Relaxed surfaces of GeAg3Te4 (Pm-3m)

Miller indices refer to the conventional cell with roughly a = 5.9 Å. A slab's termination, or an adsorbate's site, needn't be the most stable one. Unless it was free, the lattice is the bulk crystal's, which may come from another functional.

A (100) slab (6 Ag, 2 Ge and 8 Te atoms), relaxed in RPBE with the first 8 atoms held:
16
Lattice="5.9551 0 0 0 5.9551 0 0 0 23.3327" pbc="T T F"
Ge 0 0 10.178
Te 2.978 0 10.178
Te 0 2.978 10.178
Ag 2.978 2.978 10.178
Te 0 0 13.155
Ag 2.978 0 13.155
Ag 0 2.978 13.155
Te 2.978 2.978 13.155
Ag 2.978 0 7.215
Ag 0 2.978 7.215
Te 2.978 2.978 7.232
Te 0 0 7.289
Ge 0 0 15.886
Te 2.978 0 16.101
Te 0 2.978 16.101
Ag 2.978 2.978 16.186

A (100) slab (6 Ag, 2 Ge and 8 Te atoms), relaxed in RPBE with the first 8 atoms held:
16
Lattice="5.9551 0 0 0 5.9551 0 0 0 23.3327" pbc="T T F"
Te 0 0 6.039
Ag 2.978 0 5.965
Ag 0 2.978 5.965
Te 2.978 2.978 5.982
Ge 0 0 8.928
Te 2.978 0 8.928
Te 0 2.978 8.928
Ag 2.978 2.978 8.928
Te 2.978 2.978 11.75
Ag 2.978 0 11.913
Ag 0 2.978 11.913
Te 0 0 12.003
Ge 0 0 14.735
Te 2.978 0 14.823
Te 0 2.978 14.823
Ag 2.978 2.978 14.882

A (100) slab (6 Ag, 2 Ge and 8 Te atoms), relaxed in RPBE with the first 8 atoms held:
16
Lattice="5.9551 0 0 0 5.9551 0 0 0 23.3327" pbc="T T F"
Ag 2.978 2.978 5.897
Te 2.978 0 5.982
Te 0 2.978 5.982
Ge 0 0 6.197
Te 0 0 8.928
Ag 2.978 0 8.928
Ag 0 2.978 8.928
Te 2.978 2.978 8.928
Te 2.978 0 11.794
Te 0 2.978 11.794
Ag 2.978 2.978 11.963
Ge 0 0 12.137
Ag 2.978 0 14.848
Ag 0 2.978 14.848
Te 0 0 14.93
Te 2.978 2.978 14.857

A (100) slab with H added as an adsorbate (6 Ag, 2 Ge, 1 H and 8 Te atoms), relaxed in RPBE with the first 8 atoms held:
17
Lattice="5.9551 0 0 0 5.9551 0 0 0 23.3327" pbc="T T F"
Ag 2.978 2.978 5.897
Te 2.978 0 5.982
Te 0 2.978 5.982
Ge 0 0 6.197
Te 0 0 8.928
Ag 2.978 0 8.928
Ag 0 2.978 8.928
Te 2.978 2.978 8.928
Ag 2.978 2.978 11.893
Te 2.978 0 11.978
Te 0 2.978 11.978
Ge 0 0 12.092
Te 0 0 14.847
Ag 2.978 0 14.958
Ag 0 2.978 14.958
Te 2.978 2.978 15.784
H 2.978 2.978 17.468

A (100) slab with H added as an adsorbate (6 Ag, 2 Ge, 1 H and 8 Te atoms), relaxed in RPBE with the first 8 atoms held:
17
Lattice="5.9551 0 0 0 5.9551 0 0 0 23.3327" pbc="T T F"
Te 0 0 6.039
Ag 2.978 0 5.965
Ag 0 2.978 5.965
Te 2.978 2.978 5.982
Ge 0 0 8.928
Te 2.978 0 8.928
Te 0 2.978 8.928
Ag 2.978 2.978 8.928
Ag 2.974 0 11.831
Te 2.981 2.978 11.83
Ag 0.002 2.978 11.876
Te 5.954 0 12.362
Te 0.033 2.978 14.753
Ag 3.01 2.978 14.851
Ge 0.02 0 15.112
Te 3.02 0 15.447
H 3.013 0 17.138

A (100) slab with H added as an adsorbate (6 Ag, 2 Ge, 1 H and 8 Te atoms), relaxed in RPBE with the first 8 atoms held:
17
Lattice="5.9551 0 0 0 5.9551 0 0 0 23.3327" pbc="T T F"
Ag 2.978 2.978 5.897
Te 2.978 0 5.982
Te 0 2.978 5.982
Ge 0 0 6.197
Te 0 0 8.928
Ag 2.978 0 8.928
Ag 0 2.978 8.928
Te 2.978 2.978 8.928
Te 0.174 2.978 11.928
Ag 3.133 2.978 11.948
Te 3.027 0 11.997
Ge 0.112 0 12.083
Ag 4.935 2.978 14.454
Te 5.901 0 14.807
Ag 2.894 0 15.019
Te 2.752 2.978 16.161
H 3.773 2.978 17.5

A (100) slab (6 Ag, 2 Ge and 8 Te atoms), relaxed in RPBE with the first 8 atoms held:
16
Lattice="5.9551 0 0 0 5.9551 0 0 0 23.3327" pbc="T T F"
Ag 2.978 2.978 5.897
Te 2.978 0 5.982
Te 0 2.978 5.982
Ge 0 0 6.197
Te 0 0 8.928
Ag 2.978 0 8.928
Ag 0 2.978 8.928
Te 2.978 2.978 8.928
Te 3.024 0 11.784
Te 5.931 2.978 11.786
Ag 2.946 2.978 11.985
Ge 5.864 0 12.105
Ag 2.823 0 14.867
Te 5.809 0 14.888
Te 2.859 2.978 14.877
Ag 5.824 2.978 14.865
